Relaxed crystal structures

BiB3S6 (Pa-3), relaxed in r2SCAN+rVV10:
{"group": "Pa-3", "cell": {"a": 11.173}, "sites": [["Bi", "8c", 0.3784, 0.3784, 0.3784], ["B", "24d", 0.1335, 0.1977, 0.3575], ["S", "24d", 0.133, 0.3577, 0.2926], ["S", "24d", 0.0276, 0.0917, 0.2752]]}

BiAlS3 (C2/m), relaxed in r2SCAN+rVV10:
{"group": "C2/m", "cell": {"a": 7.026, "b": 11.34, "c": 6.516, "beta": 109.96}, "sites": [["Bi", "4g", 0, 0.3214, 0], ["Al", "4i", 0.1269, 0, 0.3442], ["S", "4i", 0.7888, 0, 0.2827], ["S", "8j", 0.2561, 0.167, 0.2628]]}

BiAlS3 (Pm), relaxed in r2SCAN+rVV10:
{"group": "Pm", "cell": {"a": 6.254, "b": 3.86, "c": 10.564, "beta": 99.59}, "sites": [["Bi", "1a", 0.9514, 0, 0.8232], ["Bi", "1b", 0.553, 0.5, 0.175], ["Al", "1a", 0.137, 0, 0.2776], ["Al", "1b", 0.4789, 0.5, 0.7189], ["S", "1a", 0.6044, 0, 0.6328], ["S", "1b", 0.3087, 0.5, 0.3657], ["S", "1a", 0.2327, 0, 0.0813], ["S", "1b", 0.6836, 0.5, 0.9168], ["S", "1a", 0.8006, 0, 0.3163], ["S", "1b", 0.1195, 0.5, 0.6811]]}

BiAlS3 (Cm), relaxed in r2SCAN+rVV10:
{"group": "Cm", "cell": {"a": 20.516, "b": 3.801, "c": 6.227, "beta": 99.93}, "sites": [["Bi", "2a", 0, 0, 0], ["Bi", "2a", 0.1601, 0, 0.5925], ["Al", "2a", 0.4434, 0, 0.4219], ["Al", "2a", 0.7171, 0, 0.0766], ["S", "2a", 0.2597, 0, 0.9406], ["S", "2a", 0.4224, 0, 0.7597], ["S", "2a", 0.5454, 0, 0.339], ["S", "2a", 0.6143, 0, 0.8793], ["S", "2a", 0.7381, 0, 0.4395], ["S", "2a", 0.8997, 0, 0.2391]]}

Bi2Zn3S6 (I-43m), relaxed in r2SCAN+rVV10:
{"group": "I-43m", "cell": {"a": 10.374}, "sites": [["Bi", "8c", 0.2829, 0.2829, 0.2829], ["Zn", "12d", 0.25, 0.5, 0], ["S", "24g", 0.1173, 0.1173, 0.3616]]}

Bi2Be3S6 (I-43m), relaxed in r2SCAN+rVV10:
{"group": "I-43m", "cell": {"a": 9.843}, "sites": [["Bi", "8c", 0.2976, 0.2976, 0.2976], ["Be", "12d", 0.25, 0.5, 0], ["S", "24g", 0.1223, 0.1223, 0.3787]]}
